Relaxed surfaces of La2MoO5 (P4/m)

Miller indices refer to the conventional cell with roughly a = 12.6 Å, c = 6.0 Å. A slab's termination, or an adsorbate's site, needn't be the most stable one. Unless it was free, the lattice is the bulk crystal's, which may come from another functional.

A (201) slab with OH added as an adsorbate (1 H, 32 La, 16 Mo and 81 O atoms, net moment 1 μB), relaxed in r2SCAN+U with the first 38 atoms held:
130
Lattice="12.62 0 0 0 17.6455 0 0 0 24.5998" pbc="T T F"
O 0.244 4.352 6.427
O 5.031 12.418 6.788
La 11.456 6.385 7.049
O 12.125 8.504 6.993
O 5.797 17.094 7.021
O 4.803 3.488 7.136
O 11.031 12.186 7.082
La 4.89 15.027 7.091
O 1.747 2.103 7.203
La 3.794 0.87 7.604
Mo 0.282 3.097 7.723
La 10.199 9.788 7.682
O 3.168 7.441 7.838
O 8.207 11.486 7.762
Mo 6.348 11.761 7.787
O 3.189 16.379 7.755
O 8.042 2.604 7.856
La 2.953 5.264 7.898
O 9.668 7.51 7.894
O 1.769 11.364 7.9
O 6.924 14.004 7.925
O 9.421 16.171 7.866
Mo 6.318 3.131 8.085
O 5.917 9.959 8.053
Mo 0.024 12.061 8.055
La 9.341 13.8 8.052
La 7.651 17.537 8.373
La 1.325 8.889 8.533
O 11.882 1.833 8.635
O 11.261 4.639 8.673
O 0.632 6.401 8.691
O 0.503 15.319 8.88
O 6.756 6.56 9.012
O 12.035 10.476 9.023
O 5.752 1.584 9.056
O 1.286 3.909 9.171
La 4.933 8.207 9.208
La 11.191 16.857 9.268
O 4.5 14.366 9.334
O 4.351 5.469 9.645
La 3.35 12.095 9.634
O 5.903 12.097 9.645
Mo 0.007 13.722 9.696
O 10.739 14.46 9.709
La 9.801 3.041 9.798
Mo 6.312 4.915 9.817
O 3.105 0.884 9.851
O 3.208 9.725 9.935
O 9.343 0.747 10.007
La 8.869 7.221 10.031
O 9.549 9.629 10.001
Mo 6.423 14.175 9.95
La 2.635 15.999 10.046
Mo 12.566 5.334 10.124
O 6.792 16.082 10.105
O 8.196 13.363 10.319
O 8.181 4.779 10.448
O 1.885 13.64 10.497
La 1.23 1.979 10.811
O 11.232 6.637 10.768
La 7.826 10.98 10.812
O 0.533 17.388 10.76
O 6.88 8.609 10.891
O 0.7 8.75 10.934
O 12.028 3.842 11.096
La 4.842 1.58 11.299
O 1.414 5.902 11.333
La 11.464 10.505 11.319
O 12.076 12.776 11.344
O 5.731 3.891 11.388
O 10.739 16.51 11.61
O 4.461 7.787 11.773
O 4.437 16.806 11.814
O 5.839 14.096 11.998
O 3.057 2.891 12.129
La 3.724 5.305 12.095
Mo 0.046 7.29 12.08
O 3.269 11.767 12.117
La 9.999 14.167 12.06
O 9.477 2.803 12.153
La 2.761 9.476 12.242
Mo 6.203 16.005 12.161
O 9.508 11.615 12.328
La 9.28 0.427 12.448
Mo 6.358 7.618 12.395
O 1.883 15.695 12.391
Mo 12.618 16.437 12.403
O 6.732 0.431 12.503
O 8.305 7.119 12.586
La 1.405 13.309 12.821
O 8.131 15.804 12.791
La 7.712 4.257 12.938
O 11.377 8.722 13.046
O 0.579 2.028 13.075
O 6.805 10.86 13.061
O 5.906 6.041 13.164
O 12.12 14.837 13.224
O 0.635 10.637 13.348
O 11.964 5.976 13.47
O 1.282 7.908 13.502
La 11.323 3.587 13.636
La 4.928 12.7 13.709
La 3.272 16.38 14.05
Mo 12.607 0.439 14.052
O 6.772 2.534 14.149
O 10.855 1.107 14.224
O 2.918 5.022 14.239
Mo 6.193 9.533 14.23
O 5.689 16.135 14.19
O 9.479 4.943 14.331
La 9.918 7.087 14.251
O 3.17 14.005 14.253
Mo 6.279 0.746 14.364
O 4.431 1.039 14.389
La 2.421 2.728 14.443
O 4.488 10.06 14.445
O 9.442 13.803 14.385
La 8.779 11.711 14.537
Mo 12.38 9.511 14.586
O 1.603 0.325 15.024
O 6.848 13.046 15.043
La 7.733 15.166 15.021
La 1.105 6.104 15.097
O 11.088 10.563 15.104
O 0.516 3.954 15.194
O 7.595 9.379 15.313
O 7.563 0.056 15.39
O 11.935 7.973 15.508
H 2.026 10.185 15.507
O 1.267 9.67 15.798

A (201) slab with O added as an adsorbate (32 La, 16 Mo and 81 O atoms), relaxed in r2SCAN+U with the first 38 atoms held:
129
Lattice="12.62 0 0 0 17.6455 0 0 0 24.5998" pbc="T T F"
O 0.244 4.352 6.427
O 5.031 12.418 6.788
La 11.456 6.385 7.049
O 12.125 8.504 6.993
O 5.797 17.094 7.021
O 4.803 3.488 7.136
O 11.031 12.186 7.082
La 4.89 15.027 7.091
O 1.747 2.103 7.203
La 3.794 0.87 7.604
Mo 0.282 3.097 7.723
La 10.199 9.788 7.682
O 3.168 7.441 7.838
O 8.207 11.486 7.762
Mo 6.348 11.761 7.787
O 3.189 16.379 7.755
O 8.042 2.604 7.856
La 2.953 5.264 7.898
O 9.668 7.51 7.894
O 1.769 11.364 7.9
O 6.924 14.004 7.925
O 9.421 16.171 7.866
Mo 6.318 3.131 8.085
O 5.917 9.959 8.053
Mo 0.024 12.061 8.055
La 9.341 13.8 8.052
La 7.651 17.537 8.373
La 1.325 8.889 8.533
O 11.882 1.833 8.635
O 11.261 4.639 8.673
O 0.632 6.401 8.691
O 0.503 15.319 8.88
O 6.756 6.56 9.012
O 12.035 10.476 9.023
O 5.752 1.584 9.056
O 1.286 3.909 9.171
La 4.933 8.207 9.208
La 11.191 16.857 9.268
O 4.494 14.362 9.333
O 4.349 5.466 9.642
La 3.346 12.089 9.647
O 5.896 12.097 9.642
Mo 0.007 13.722 9.699
O 10.739 14.47 9.703
La 9.79 3.035 9.801
Mo 6.316 4.913 9.816
O 3.105 0.887 9.851
O 9.338 0.752 10.012
La 8.854 7.242 10.028
O 9.523 9.628 9.982
O 3.154 9.709 9.971
Mo 6.417 14.178 9.953
La 2.636 15.994 10.049
Mo 12.552 5.33 10.114
O 6.786 16.084 10.099
O 8.193 13.371 10.311
O 8.184 4.776 10.437
O 1.888 13.632 10.505
O 11.22 6.616 10.721
La 1.231 1.972 10.813
La 7.822 10.992 10.8
O 0.536 17.386 10.759
O 0.639 8.603 10.924
O 6.85 8.623 10.873
O 12.037 3.848 11.098
La 4.846 1.58 11.3
O 12.071 12.793 11.341
O 5.739 3.899 11.39
O 1.402 5.919 11.354
La 11.436 10.503 11.361
O 10.744 16.52 11.611
O 4.441 7.773 11.763
O 4.439 16.809 11.811
Mo 0.014 7.256 12.046
O 5.841 14.094 12.006
La 10 14.176 12.049
O 3.056 2.899 12.126
La 3.742 5.298 12.097
O 3.296 11.764 12.133
O 9.48 2.815 12.157
Mo 6.206 16.003 12.16
La 2.785 9.503 12.309
O 9.512 11.641 12.297
Mo 6.339 7.614 12.371
O 1.884 15.696 12.39
Mo 0.003 16.439 12.406
O 6.739 0.438 12.488
La 9.283 0.428 12.463
O 8.269 7.101 12.539
O 11.307 8.543 12.824
La 1.409 13.293 12.831
O 8.135 15.806 12.78
La 7.736 4.31 12.94
O 0.576 2.043 13.076
O 0.603 10.577 13.148
O 6.862 10.867 13.06
O 5.887 6.046 13.17
O 12.127 14.842 13.227
O 12.031 5.982 13.325
O 1.237 7.963 13.509
La 11.298 3.587 13.644
La 4.947 12.689 13.745
La 3.286 16.381 14.041
Mo 12.613 0.449 14.053
O 6.805 2.554 14.138
O 10.86 1.129 14.226
O 2.905 5.036 14.234
La 9.876 7.249 14.243
Mo 6.285 9.508 14.199
O 3.187 14.013 14.236
O 5.701 16.143 14.187
Mo 6.298 0.77 14.345
O 9.524 5.044 14.284
O 4.446 1.064 14.368
La 2.417 2.736 14.435
O 4.59 10.032 14.441
O 9.466 13.809 14.374
La 8.852 11.703 14.529
Mo 12.532 9.524 14.619
O 11.042 10.461 14.914
O 1.615 0.345 15.015
La 7.746 15.158 15.015
La 1.093 6.12 15.101
O 6.872 13.046 15.053
O 0.488 3.988 15.177
O 7.738 9.257 15.218
O 7.603 0.07 15.338
O 11.947 7.892 15.391
O 1.094 9.949 15.77

A (201) slab with O added as an adsorbate (32 La, 16 Mo and 81 O atoms), relaxed in r2SCAN+U with the first 38 atoms held:
129
Lattice="12.62 0 0 0 17.6455 0 0 0 24.5998" pbc="T T F"
O 0.244 4.352 6.427
O 5.031 12.418 6.788
La 11.456 6.385 7.049
O 12.125 8.504 6.993
O 5.797 17.094 7.021
O 4.803 3.488 7.136
O 11.031 12.186 7.082
La 4.89 15.027 7.091
O 1.747 2.103 7.203
La 3.794 0.87 7.604
Mo 0.282 3.097 7.723
La 10.199 9.788 7.682
O 3.168 7.441 7.838
O 8.207 11.486 7.762
Mo 6.348 11.761 7.787
O 3.189 16.379 7.755
O 8.042 2.604 7.856
La 2.953 5.264 7.898
O 9.668 7.51 7.894
O 1.769 11.364 7.9
O 6.924 14.004 7.925
O 9.421 16.171 7.866
Mo 6.318 3.131 8.085
O 5.917 9.959 8.053
Mo 0.024 12.061 8.055
La 9.341 13.8 8.052
La 7.651 17.537 8.373
La 1.325 8.889 8.533
O 11.882 1.833 8.635
O 11.261 4.639 8.673
O 0.632 6.401 8.691
O 0.503 15.319 8.88
O 6.756 6.56 9.012
O 12.035 10.476 9.023
O 5.752 1.584 9.056
O 1.286 3.909 9.171
La 4.933 8.207 9.208
La 11.191 16.857 9.268
O 4.494 14.373 9.335
O 4.357 5.458 9.634
La 3.348 12.086 9.637
O 5.9 12.105 9.643
Mo 0.008 13.72 9.707
O 10.737 14.494 9.713
La 9.809 3.063 9.793
Mo 6.316 4.912 9.812
O 3.099 0.873 9.857
O 3.211 9.736 9.933
Mo 6.418 14.174 9.949
O 9.331 0.736 10.022
La 8.866 7.237 10.034
O 9.518 9.621 9.976
La 2.644 15.988 10.044
Mo 12.586 5.344 10.129
O 6.782 16.087 10.105
O 8.197 13.374 10.305
O 8.187 4.767 10.441
O 1.888 13.648 10.525
O 11.222 6.621 10.742
La 1.23 1.985 10.811
La 7.826 10.971 10.798
O 0.523 17.36 10.785
O 6.859 8.615 10.883
O 0.72 8.705 10.899
O 12.032 3.836 11.092
La 4.843 1.583 11.291
O 1.445 5.878 11.324
O 12.07 12.786 11.33
O 5.731 3.89 11.379
La 11.467 10.463 11.357
O 10.771 16.554 11.679
O 4.44 7.764 11.756
O 4.422 16.774 11.838
Mo 0.006 7.278 12.04
O 5.843 14.068 12.002
La 9.963 14.129 12.03
O 3.047 2.873 12.126
La 3.722 5.314 12.081
O 3.287 11.757 12.125
O 9.474 2.79 12.158
La 2.731 9.467 12.25
Mo 6.2 15.972 12.158
O 9.504 11.653 12.294
La 9.186 0.453 12.408
Mo 6.342 7.598 12.376
O 1.85 15.747 12.447
Mo 12.612 16.358 12.385
O 6.697 0.417 12.499
O 8.26 7.066 12.546
La 1.421 13.189 12.832
O 8.129 15.802 12.762
La 7.725 4.321 12.943
O 11.273 8.61 12.876
O 0.568 1.992 13.081
O 6.871 10.85 13.059
O 5.872 6.033 13.174
O 0.611 10.633 13.16
O 12.123 14.783 13.185
O 12.002 5.949 13.433
O 1.228 7.973 13.517
La 11.319 3.647 13.605
La 4.968 12.635 13.741
Mo 12.579 0.458 14.142
O 6.768 2.534 14.125
La 3.36 16.312 14.076
O 2.896 5.013 14.225
La 9.936 7.212 14.229
Mo 6.297 9.495 14.211
O 3.201 13.984 14.22
O 5.712 16.096 14.198
O 10.857 1.036 14.267
O 9.501 4.991 14.281
Mo 6.278 0.757 14.367
O 4.424 1.008 14.444
La 2.414 2.767 14.433
O 9.478 13.805 14.358
O 4.625 10.059 14.479
La 8.874 11.674 14.525
Mo 12.53 9.549 14.634
O 11.075 10.529 14.966
O 6.885 13.04 15.044
La 7.769 15.135 15.014
O 1.522 0.269 15.069
La 1.056 6.124 15.08
O 0.502 3.935 15.182
O 7.75 9.288 15.234
O 7.598 0.061 15.339
O 11.951 7.937 15.435
O 1.128 9.96 15.753

A (201) slab (32 La, 16 Mo and 80 O atoms, net moment 2 μB), relaxed in r2SCAN+U with the first 38 atoms held:
128
Lattice="12.62 0 0 0 17.6455 0 0 0 24.5998" pbc="T T F"
O 0.244 4.352 6.427
O 5.031 12.418 6.788
La 11.456 6.385 7.049
O 12.125 8.504 6.993
O 5.797 17.094 7.021
O 4.803 3.488 7.136
O 11.031 12.186 7.082
La 4.89 15.027 7.091
O 1.747 2.103 7.203
La 3.794 0.87 7.604
Mo 0.282 3.097 7.723
La 10.199 9.788 7.682
O 3.168 7.441 7.838
O 8.207 11.486 7.762
Mo 6.348 11.761 7.787
O 3.189 16.379 7.755
O 8.042 2.604 7.856
La 2.953 5.264 7.898
O 9.668 7.51 7.894
O 1.769 11.364 7.9
O 6.924 14.004 7.925
O 9.421 16.171 7.866
Mo 6.318 3.131 8.085
O 5.917 9.959 8.053
Mo 0.024 12.061 8.055
La 9.341 13.8 8.052
La 7.651 17.537 8.373
La 1.325 8.889 8.533
O 11.882 1.833 8.635
O 11.261 4.639 8.673
O 0.632 6.401 8.691
O 0.503 15.319 8.88
O 6.756 6.56 9.012
O 12.035 10.476 9.023
O 5.752 1.584 9.056
O 1.286 3.909 9.171
La 4.933 8.207 9.208
La 11.191 16.857 9.268
O 4.498 14.373 9.336
O 4.355 5.462 9.638
La 3.355 12.084 9.638
O 5.906 12.103 9.644
Mo 0.008 13.723 9.703
O 10.737 14.496 9.711
La 9.804 3.061 9.791
Mo 6.311 4.915 9.813
O 3.099 0.874 9.856
O 3.204 9.731 9.934
Mo 6.421 14.173 9.949
O 9.331 0.733 10.02
La 8.87 7.232 10.04
O 9.536 9.623 9.986
La 2.646 15.987 10.045
Mo 12.577 5.343 10.126
O 6.786 16.086 10.105
O 8.199 13.37 10.31
O 8.184 4.767 10.443
O 1.884 13.641 10.519
O 11.217 6.624 10.738
La 1.233 1.984 10.808
La 7.833 10.966 10.81
O 0.522 17.358 10.785
O 6.88 8.606 10.894
O 0.705 8.705 10.896
O 12.031 3.834 11.09
La 4.84 1.59 11.291
O 1.448 5.872 11.315
La 11.49 10.494 11.33
O 12.06 12.792 11.326
O 5.73 3.896 11.384
O 10.772 16.547 11.678
O 4.459 7.773 11.768
O 4.42 16.78 11.836
Mo 0.04 7.249 12.032
O 5.847 14.076 11.999
La 9.959 14.128 12.036
O 3.044 2.877 12.125
La 3.725 5.328 12.104
O 3.314 11.769 12.106
O 9.467 2.782 12.153
Mo 6.198 15.982 12.158
La 2.72 9.48 12.259
O 9.516 11.636 12.3
La 9.183 0.443 12.404
Mo 6.358 7.601 12.393
O 1.853 15.748 12.442
Mo 12.615 16.348 12.383
O 6.693 0.424 12.5
O 8.282 7.061 12.578
La 1.418 13.165 12.833
O 8.125 15.811 12.762
La 7.716 4.306 12.941
O 11.297 8.618 12.915
O 0.568 1.973 13.078
O 6.854 10.851 13.067
O 5.883 6.034 13.187
O 0.684 10.708 13.204
O 12.125 14.776 13.183
O 11.975 5.925 13.412
O 1.28 7.888 13.472
La 11.32 3.611 13.6
La 4.971 12.651 13.728
Mo 12.579 0.442 14.145
O 6.741 2.539 14.124
La 3.352 16.307 14.077
O 2.895 5 14.235
Mo 6.258 9.507 14.224
O 3.191 13.976 14.237
O 5.706 16.103 14.196
O 10.855 1.021 14.261
O 9.495 4.934 14.321
La 9.948 7.118 14.292
Mo 6.266 0.756 14.369
La 2.41 2.766 14.433
O 9.463 13.814 14.354
O 4.412 1.002 14.451
Mo 12.271 9.511 14.468
O 4.569 10.057 14.467
La 8.867 11.673 14.543
La 7.761 15.141 15.019
O 1.516 0.248 15.077
La 1.02 6.123 15.083
O 11.016 10.635 15.123
O 6.865 13.056 15.061
O 0.486 3.917 15.175
O 7.585 0.07 15.347
O 7.673 9.321 15.288
O 11.948 7.869 15.505

A (201) slab with O2H added as an adsorbate (1 H, 32 La, 16 Mo and 82 O atoms, net moment 1 μB), relaxed in r2SCAN+U with the first 38 atoms held:
131
Lattice="12.62 0 0 0 17.6455 0 0 0 24.5998" pbc="T T F"
O 0.244 4.352 6.427
O 5.031 12.418 6.788
La 11.456 6.385 7.049
O 12.125 8.504 6.993
O 5.797 17.094 7.021
O 4.803 3.488 7.136
O 11.031 12.186 7.082
La 4.89 15.027 7.091
O 1.747 2.103 7.203
La 3.794 0.87 7.604
Mo 0.282 3.097 7.723
La 10.199 9.788 7.682
O 3.168 7.441 7.838
O 8.207 11.486 7.762
Mo 6.348 11.761 7.787
O 3.189 16.379 7.755
O 8.042 2.604 7.856
La 2.953 5.264 7.898
O 9.668 7.51 7.894
O 1.769 11.364 7.9
O 6.924 14.004 7.925
O 9.421 16.171 7.866
Mo 6.318 3.131 8.085
O 5.917 9.959 8.053
Mo 0.024 12.061 8.055
La 9.341 13.8 8.052
La 7.651 17.537 8.373
La 1.325 8.889 8.533
O 11.882 1.833 8.635
O 11.261 4.639 8.673
O 0.632 6.401 8.691
O 0.503 15.319 8.88
O 6.756 6.56 9.012
O 12.035 10.476 9.023
O 5.752 1.584 9.056
O 1.286 3.909 9.171
La 4.933 8.207 9.208
La 11.191 16.857 9.268
O 4.498 14.37 9.333
O 4.356 5.463 9.642
La 3.348 12.105 9.624
O 5.9 12.101 9.643
Mo 0.005 13.719 9.698
O 10.738 14.458 9.711
O 3.106 0.881 9.85
La 9.802 3.046 9.799
Mo 6.317 4.915 9.818
O 3.211 9.729 9.917
Mo 6.423 14.179 9.948
O 9.344 0.75 10.008
La 8.866 7.226 10.034
O 9.538 9.629 9.999
La 2.63 15.999 10.045
Mo 12.573 5.336 10.127
O 6.793 16.087 10.107
O 8.193 13.364 10.317
O 8.186 4.791 10.457
O 1.88 13.64 10.501
La 1.232 1.979 10.806
O 11.231 6.633 10.772
La 7.807 10.976 10.812
O 0.529 17.388 10.763
O 6.875 8.607 10.898
O 0.699 8.743 10.919
O 12.031 3.844 11.097
La 4.848 1.578 11.295
O 1.426 5.897 11.333
La 11.446 10.486 11.33
O 12.072 12.763 11.345
O 5.739 3.89 11.39
O 10.736 16.507 11.61
O 4.462 7.787 11.775
O 4.438 16.81 11.817
O 5.841 14.103 11.995
O 3.062 2.885 12.122
La 3.735 5.299 12.084
Mo 0.04 7.293 12.072
O 3.283 11.774 12.105
La 9.993 14.161 12.058
O 9.478 2.808 12.156
La 2.76 9.476 12.205
Mo 6.205 16.012 12.164
O 9.473 11.614 12.319
La 9.284 0.428 12.448
Mo 6.359 7.631 12.414
O 1.878 15.695 12.391
Mo 12.614 16.434 12.404
O 6.735 0.435 12.508
O 8.306 7.153 12.614
La 1.401 13.303 12.824
O 8.132 15.807 12.795
La 7.723 4.269 12.946
O 11.371 8.697 13.019
O 0.581 2.022 13.07
O 6.743 10.845 13.07
O 5.911 6.046 13.159
O 12.117 14.831 13.221
O 0.699 10.606 13.31
O 11.985 5.978 13.478
O 1.264 7.944 13.501
La 11.328 3.591 13.631
La 4.918 12.728 13.699
La 3.271 16.385 14.047
Mo 12.605 0.44 14.054
O 10.856 1.114 14.225
O 6.788 2.537 14.158
O 2.944 5.009 14.233
La 9.96 7.12 14.24
O 5.69 16.134 14.192
O 9.498 4.971 14.315
Mo 6.118 9.541 14.261
O 3.161 14.018 14.251
Mo 6.286 0.752 14.369
O 4.438 1.043 14.393
La 2.432 2.714 14.435
O 9.431 13.786 14.382
O 4.387 10.025 14.49
La 8.744 11.701 14.524
Mo 12.455 9.533 14.591
O 11.013 10.464 14.94
O 1.603 0.326 15.022
O 6.83 13.055 15.039
La 7.734 15.165 15.022
La 1.134 6.08 15.082
O 0.53 3.942 15.189
O 7.506 9.407 15.35
O 7.566 0.055 15.394
H 2.562 9.973 15.395
O 12.089 7.992 15.522
O 1.806 9.473 15.778
O 0.779 10.46 16.081

A (201) slab with O2H added as an adsorbate (1 H, 32 La, 16 Mo and 82 O atoms, net moment 1 μB), relaxed in r2SCAN+U with the first 38 atoms held:
131
Lattice="12.62 0 0 0 17.6455 0 0 0 24.5998" pbc="T T F"
O 0.244 4.352 6.427
O 5.031 12.418 6.788
La 11.456 6.385 7.049
O 12.125 8.504 6.993
O 5.797 17.094 7.021
O 4.803 3.488 7.136
O 11.031 12.186 7.082
La 4.89 15.027 7.091
O 1.747 2.103 7.203
La 3.794 0.87 7.604
Mo 0.282 3.097 7.723
La 10.199 9.788 7.682
O 3.168 7.441 7.838
O 8.207 11.486 7.762
Mo 6.348 11.761 7.787
O 3.189 16.379 7.755
O 8.042 2.604 7.856
La 2.953 5.264 7.898
O 9.668 7.51 7.894
O 1.769 11.364 7.9
O 6.924 14.004 7.925
O 9.421 16.171 7.866
Mo 6.318 3.131 8.085
O 5.917 9.959 8.053
Mo 0.024 12.061 8.055
La 9.341 13.8 8.052
La 7.651 17.537 8.373
La 1.325 8.889 8.533
O 11.882 1.833 8.635
O 11.261 4.639 8.673
O 0.632 6.401 8.691
O 0.503 15.319 8.88
O 6.756 6.56 9.012
O 12.035 10.476 9.023
O 5.752 1.584 9.056
O 1.286 3.909 9.171
La 4.933 8.207 9.208
La 11.191 16.857 9.268
O 4.499 14.363 9.336
O 4.354 5.466 9.641
La 3.354 12.091 9.64
O 5.902 12.095 9.646
Mo 0.006 13.725 9.697
O 10.737 14.469 9.705
La 9.804 3.042 9.801
Mo 6.316 4.912 9.817
O 3.107 0.88 9.853
O 3.204 9.727 9.942
O 9.343 0.75 10.011
La 8.863 7.226 10.027
O 9.53 9.636 9.994
Mo 6.424 14.173 9.953
La 2.637 15.997 10.049
Mo 12.564 5.335 10.122
O 6.795 16.079 10.106
O 8.195 13.359 10.321
O 8.183 4.779 10.445
O 1.885 13.625 10.508
La 1.229 1.977 10.815
O 11.215 6.631 10.751
La 7.811 10.977 10.829
O 0.535 17.386 10.759
O 6.878 8.609 10.89
O 0.687 8.736 10.914
O 12.031 3.847 11.099
La 4.843 1.575 11.301
O 1.409 5.906 11.339
La 11.461 10.526 11.303
O 12.06 12.801 11.343
O 5.737 3.882 11.383
O 10.742 16.515 11.615
O 4.462 7.781 11.774
O 4.443 16.8 11.814
O 5.846 14.088 12.009
O 3.059 2.891 12.127
La 3.729 5.296 12.084
Mo 0.02 7.28 12.055
La 9.999 14.175 12.059
O 9.488 2.811 12.159
La 2.744 9.474 12.247
O 3.305 11.749 12.156
Mo 6.209 16.001 12.164
O 9.491 11.616 12.336
Mo 6.357 7.604 12.386
O 1.885 15.696 12.39
Mo 0.002 16.44 12.406
O 6.737 0.426 12.503
La 9.289 0.435 12.456
O 8.309 7.11 12.586
La 1.404 13.297 12.832
O 8.137 15.803 12.795
La 7.725 4.26 12.937
O 11.349 8.723 13.033
O 0.579 2.044 13.078
O 6.768 10.84 13.103
O 5.909 6.025 13.151
O 0.578 10.68 13.207
O 12.126 14.842 13.232
O 11.953 6.004 13.478
O 1.246 7.949 13.471
La 11.336 3.611 13.653
La 4.943 12.71 13.727
La 3.276 16.384 14.046
Mo 12.613 0.45 14.052
O 6.795 2.53 14.148
O 10.863 1.118 14.231
O 2.936 5.037 14.228
O 3.183 14.012 14.246
O 5.696 16.125 14.193
O 9.476 4.969 14.346
La 9.891 7.113 14.276
Mo 6.263 9.455 14.262
Mo 6.289 0.747 14.363
O 4.443 1.042 14.382
La 2.42 2.744 14.448
O 9.454 13.801 14.386
Mo 12.408 9.513 14.496
La 8.806 11.709 14.544
O 4.535 9.781 14.618
O 1.61 0.337 15.021
La 7.744 15.166 15.025
La 1.14 6.147 15.088
O 11.154 10.59 15.074
O 6.867 13.04 15.059
O 0.532 3.973 15.191
O 7.745 9.247 15.242
O 7.573 0.051 15.387
O 12.03 8.025 15.51
O 1.455 9.827 15.507
H 3.108 9.023 15.718
O 2.223 8.737 16.036

A (201) slab with O2H added as an adsorbate (1 H, 32 La, 16 Mo and 82 O atoms, net moment 1 μB), relaxed in r2SCAN+U with the first 38 atoms held:
131
Lattice="12.62 0 0 0 17.6455 0 0 0 24.5998" pbc="T T F"
O 0.244 4.352 6.427
O 5.031 12.418 6.788
La 11.456 6.385 7.049
O 12.125 8.504 6.993
O 5.797 17.094 7.021
O 4.803 3.488 7.136
O 11.031 12.186 7.082
La 4.89 15.027 7.091
O 1.747 2.103 7.203
La 3.794 0.87 7.604
Mo 0.282 3.097 7.723
La 10.199 9.788 7.682
O 3.168 7.441 7.838
O 8.207 11.486 7.762
Mo 6.348 11.761 7.787
O 3.189 16.379 7.755
O 8.042 2.604 7.856
La 2.953 5.264 7.898
O 9.668 7.51 7.894
O 1.769 11.364 7.9
O 6.924 14.004 7.925
O 9.421 16.171 7.866
Mo 6.318 3.131 8.085
O 5.917 9.959 8.053
Mo 0.024 12.061 8.055
La 9.341 13.8 8.052
La 7.651 17.537 8.373
La 1.325 8.889 8.533
O 11.882 1.833 8.635
O 11.261 4.639 8.673
O 0.632 6.401 8.691
O 0.503 15.319 8.88
O 6.756 6.56 9.012
O 12.035 10.476 9.023
O 5.752 1.584 9.056
O 1.286 3.909 9.171
La 4.933 8.207 9.208
La 11.191 16.857 9.268
O 4.499 14.364 9.335
O 4.351 5.473 9.644
La 3.348 12.097 9.639
O 5.902 12.097 9.645
Mo 0.012 13.722 9.701
O 10.74 14.463 9.706
La 9.801 3.042 9.798
Mo 6.312 4.914 9.816
O 3.105 0.885 9.852
O 3.202 9.724 9.937
O 9.344 0.75 10.008
La 8.868 7.222 10.03
O 9.536 9.632 9.993
Mo 6.423 14.176 9.95
Mo 12.564 5.333 10.122
La 2.636 15.997 10.05
O 6.794 16.082 10.104
O 8.196 13.363 10.315
O 8.18 4.779 10.444
O 1.886 13.634 10.513
La 1.227 1.977 10.812
O 11.225 6.633 10.762
La 7.822 10.984 10.814
O 0.536 17.385 10.761
O 6.879 8.607 10.894
O 0.691 8.744 10.927
O 12.028 3.844 11.098
La 4.842 1.582 11.298
O 1.406 5.905 11.341
La 11.456 10.518 11.303
O 12.075 12.789 11.348
O 5.731 3.894 11.386
O 10.744 16.513 11.612
O 4.458 7.793 11.779
O 4.442 16.809 11.811
O 5.851 14.098 12.005
O 3.055 2.895 12.126
La 3.719 5.303 12.09
Mo 0.031 7.29 12.077
O 3.29 11.754 12.132
La 10.004 14.177 12.054
O 9.48 2.812 12.156
La 2.741 9.478 12.239
Mo 6.209 16.01 12.161
O 9.503 11.632 12.319
Mo 6.349 7.615 12.393
O 1.885 15.697 12.394
Mo 0.004 16.437 12.408
O 6.736 0.439 12.498
La 9.287 0.432 12.451
O 8.3 7.105 12.59
O 8.136 15.815 12.789
La 7.715 4.266 12.935
La 1.416 13.291 12.856
O 11.33 8.714 13.035
O 0.576 2.039 13.076
O 6.819 10.849 13.082
O 5.898 6.038 13.161
O 12.128 14.839 13.231
O 0.569 10.642 13.255
O 11.951 5.997 13.486
O 1.277 7.921 13.487
La 11.32 3.599 13.64
La 4.945 12.701 13.718
La 3.28 16.39 14.043
Mo 12.609 0.447 14.053
O 6.778 2.545 14.147
O 10.858 1.118 14.226
O 2.922 5.026 14.236
O 3.207 14.028 14.229
O 5.701 16.153 14.19
O 9.472 4.965 14.342
La 9.883 7.11 14.272
Mo 6.281 9.496 14.253
Mo 6.286 0.757 14.359
O 4.438 1.052 14.379
La 2.422 2.73 14.441
O 9.452 13.825 14.381
Mo 12.343 9.551 14.525
La 8.802 11.734 14.533
O 4.585 9.999 14.579
O 1.607 0.339 15.022
O 6.861 13.059 15.05
La 7.741 15.182 15.021
La 1.108 6.11 15.082
O 11.058 10.609 15.064
O 0.515 3.963 15.19
O 7.741 9.269 15.247
O 7.576 0.07 15.381
H 3.034 10.446 15.37
O 2.167 10.907 15.41
O 12.025 8.042 15.528
O 1.278 9.82 15.703
